Relaxed structures: I41/amd HfSiO4(100) on F-43m ZnTe(110)

2 cells of HfSiO4(100) on 3 of ZnTe(110), with [001] along [001]; the film is strained by +2.1% and −1.6% in the plane and −0.3% along its normal. The learned potential PET-MAD placed the film on the substrate, for up to three pairs of terminations. DFT then relaxed up to 6 Å on each side of the interface, with the rest of the substrate held and the rest of the film rigid, and the same atoms of each slab alone.

The strained slab of I41/amd HfSiO4(100) alone (24 Hf, 96 O and 24 Si atoms), relaxed in r2SCAN+rVV10:
144
Lattice="0 6.0853 0 -12.909 0 0 0 0 32" pbc="T T F"
O -11.813 0.514 6.662
O -5.358 0.514 6.662
O -8.586 1.505 6.663
O -2.131 1.505 6.663
Si -8.585 0.288 7.706
Si -2.131 0.288 7.706
Si -11.813 1.732 7.706
Si -5.359 1.732 7.706
O -10.644 2.902 7.702
O -6.527 2.903 7.699
O -4.19 2.902 7.702
O -0.072 2.903 7.699
O -9.754 5.204 7.702
O -7.417 5.203 7.7
O -3.3 5.204 7.702
O -0.963 5.203 7.7
Hf -8.586 3.216 7.877
Hf -2.131 3.216 7.877
Hf -11.813 4.889 7.877
Hf -5.359 4.889 7.877
O -11.816 0.744 9.053
O -5.362 0.744 9.053
O -8.583 1.277 9.053
O -2.128 1.277 9.053
O -8.588 3.692 9.887
O -2.133 3.692 9.887
O -11.811 4.414 9.887
O -5.357 4.414 9.887
Hf -11.813 0.279 11.092
Hf -5.359 0.279 11.092
Hf -8.586 1.742 11.092
Hf -2.131 1.742 11.092
O -10.613 2.211 11.092
O -6.562 2.222 11.097
O -4.158 2.211 11.092
O -0.107 2.222 11.097
Si -11.809 3.31 11.095
Si -5.355 3.31 11.095
Si -8.589 4.796 11.095
Si -2.135 4.796 11.095
O -9.786 5.895 11.092
O -7.382 5.884 11.097
O -3.332 5.895 11.092
O -0.928 5.884 11.097
O -8.609 3.727 12.311
O -2.155 3.727 12.311
O -11.789 4.379 12.311
O -5.334 4.379 12.311
O -11.834 0.683 13.15
O -5.38 0.683 13.15
O -8.566 1.338 13.151
O -2.112 1.338 13.151
Si -8.589 0.26 14.365
Si -2.134 0.26 14.365
Si -11.809 1.761 14.365
Si -5.355 1.761 14.365
O -10.604 2.852 14.368
O -6.543 2.865 14.364
O -4.149 2.852 14.368
O -0.088 2.865 14.364
Hf -8.58 3.298 14.366
Hf -2.125 3.298 14.366
Hf -11.818 4.806 14.366
Hf -5.364 4.806 14.366
O -7.401 5.243 14.363
O -0.946 5.243 14.363
O -9.795 5.253 14.368
O -3.34 5.253 14.368
O -11.836 0.684 15.58
O -5.382 0.684 15.58
O -8.562 1.337 15.58
O -2.107 1.337 15.58
O -8.607 3.725 16.42
O -2.153 3.725 16.42
O -11.793 4.381 16.42
O -5.339 4.381 16.42
Hf -11.807 0.255 17.635
Hf -5.353 0.255 17.635
Hf -8.591 1.764 17.635
Hf -2.136 1.764 17.635
O -10.628 2.2 17.632
O -6.567 2.21 17.638
O -4.173 2.2 17.632
O -0.113 2.21 17.638
Si -11.816 3.302 17.634
Si -5.362 3.302 17.634
Si -8.582 4.804 17.634
Si -2.128 4.804 17.634
O -9.77 5.907 17.633
O -7.376 5.895 17.637
O -3.316 5.907 17.633
O -0.922 5.895 17.637
O -8.609 3.727 18.85
O -2.155 3.727 18.85
O -11.789 4.379 18.849
O -5.334 4.379 18.849
O -11.834 0.683 19.689
O -5.38 0.683 19.689
O -8.566 1.338 19.689
O -2.112 1.338 19.689
Si -8.582 0.267 20.904
Si -2.128 0.267 20.904
Si -11.818 1.753 20.905
Si -5.363 1.753 20.905
O -10.613 2.843 20.903
O -4.159 2.843 20.903
O -6.557 2.853 20.904
O -0.103 2.853 20.904
Hf -8.586 3.321 20.913
Hf -2.132 3.321 20.913
Hf -11.813 4.783 20.912
Hf -5.359 4.783 20.912
O -9.787 5.264 20.905
O -7.389 5.252 20.903
O -3.333 5.264 20.905
O -0.934 5.252 20.903
O -11.817 0.65 22.112
O -5.362 0.65 22.112
O -8.585 1.37 22.112
O -2.131 1.37 22.112
O -8.588 3.783 22.95
O -2.133 3.783 22.95
O -11.813 4.322 22.95
O -5.359 4.322 22.95
Hf -11.812 0.161 24.12
Hf -5.358 0.161 24.12
Hf -8.586 1.854 24.121
Hf -2.131 1.854 24.121
O -10.644 2.161 24.302
O -6.53 2.162 24.305
O -4.189 2.161 24.302
O -0.075 2.162 24.305
Si -11.813 3.328 24.297
Si -5.358 3.328 24.297
Si -8.586 4.775 24.298
Si -2.132 4.775 24.298
O -9.755 5.945 24.307
O -7.415 5.943 24.305
O -3.3 5.945 24.307
O -0.961 5.943 24.305
O -8.586 3.565 25.345
O -2.131 3.565 25.345
O -11.813 4.539 25.344
O -5.358 4.539 25.344
